Relaxed surfaces of C4Hf8Br8Pd (P3m1)

Miller indices refer to the conventional cell with roughly a = 6.9 Å, c = 10.0 Å. A slab's termination, or an adsorbate's site, needn't be the most stable one. Unless it was free, the lattice is the bulk crystal's, which may come from another functional.

A (0001) slab (8 Br, 4 C, 8 Hf and 1 Pd atoms), relaxed in r2SCAN with the first 8 atoms held:
21
Lattice="6.9356 0 0 -3.4678 6.0064 0 0 0 22.9057" pbc="T T F"
C 0 0 10.58
C 3.468 0.001 10.583
C 1.735 3.002 10.583
C 5.2 3.002 10.583
Hf 0 2.009 11.723
Hf 3.468 2.002 11.729
Hf -1.728 5.002 11.723
Hf 1.728 5.002 11.723
Br 0 2.002 7.508
Br 3.468 2.002 7.509
Br -1.734 5.005 7.508
Br 1.734 5.005 7.508
Hf 1.735 1.002 9.442
Hf 5.2 1.002 9.442
Hf 0 4.004 9.437
Hf 3.468 4.003 9.442
Br 1.697 0.98 13.666
Br 5.238 0.98 13.666
Br 0 4.004 13.674
Br 3.468 4.046 13.666
Pd 3.468 2.002 15.285

A (0001) slab with OH added as an adsorbate (8 Br, 4 C, 1 H, 8 Hf, 1 O and 1 Pd atoms), relaxed in r2SCAN with the first 9 atoms held:
23
Lattice="6.9356 0 0 -3.4678 6.0064 0 0 0 22.9057" pbc="T T F"
Pd 3.468 2.002 6.371
Br 1.697 0.98 7.99
Br 5.238 0.98 7.99
Br 0 4.004 7.981
Br 3.468 4.046 7.99
Hf 0 2.009 9.932
Hf 3.468 2.002 9.927
Hf -1.728 5.002 9.932
Hf 1.728 5.002 9.932
C 0 -0.001 11.08
C 3.467 0.005 11.07
C 1.739 3.001 11.067
C 5.197 3.001 11.069
Hf 1.732 1.001 12.245
Hf 5.203 1.001 12.244
Hf 0.001 4.003 12.244
Hf 3.467 4.006 12.245
Br 0 1.992 14.122
Br 3.468 2.002 14.148
Br -1.731 5.004 14.121
Br 1.74 5.009 14.123
O -0.011 0.038 16.089
H 6.691 0.282 16.992

A (0001) slab with OH added as an adsorbate (8 Br, 4 C, 1 H, 8 Hf, 1 O and 1 Pd atoms), relaxed in r2SCAN with the first 9 atoms held:
23
Lattice="6.9356 0 0 -3.4678 6.0064 0 0 0 22.9057" pbc="T T F"
Pd 3.468 2.002 6.371
Br 1.697 0.98 7.99
Br 5.238 0.98 7.99
Br 0 4.004 7.981
Br 3.468 4.046 7.99
Hf 0 2.009 9.932
Hf 3.468 2.002 9.927
Hf -1.728 5.002 9.932
Hf 1.728 5.002 9.932
C 5.194 2.999 10.769
C 1.739 3.028 11.117
C 0.024 5.999 11.117
C 3.445 5.993 11.125
Hf 1.733 1 12.327
Hf 5.203 1.043 12.269
Hf -0.035 3.984 12.275
Hf 3.505 3.985 12.27
O -1.734 3.004 13.075
H 5.201 3.003 14.046
Br 1.737 5.008 14.113
Br 0.187 1.9 14.464
Br 3.286 1.897 14.465
Br -1.73 5.218 14.465

A (0001) slab with OH added as an adsorbate (8 Br, 4 C, 1 H, 8 Hf, 1 O and 1 Pd atoms), relaxed in r2SCAN with the first 16 atoms held:
23
Lattice="6.9356 0 0 -3.4678 6.0064 0 0 0 22.9057" pbc="T T F"
Br 0 2.002 6.258
Br 3.468 2.002 6.259
Br -1.734 5.005 6.258
Br 1.734 5.005 6.258
Hf 1.735 1.002 8.192
Hf 5.2 1.002 8.192
Hf 0 4.004 8.187
Hf 3.468 4.003 8.192
C 0 0 9.33
C 3.468 0.001 9.333
C 1.735 3.002 9.333
C 5.2 3.002 9.333
Hf 0 2.009 10.473
Hf 3.468 2.002 10.479
Hf -1.728 5.002 10.473
Hf 1.728 5.002 10.473
O 1.661 0.959 11.569
Br 5.302 0.99 12.406
Br 0.028 4.02 12.41
Br 3.508 4.097 12.406
H 1.659 0.958 12.573
Pd 3.355 1.937 13.718
Br 1.423 0.822 14.744
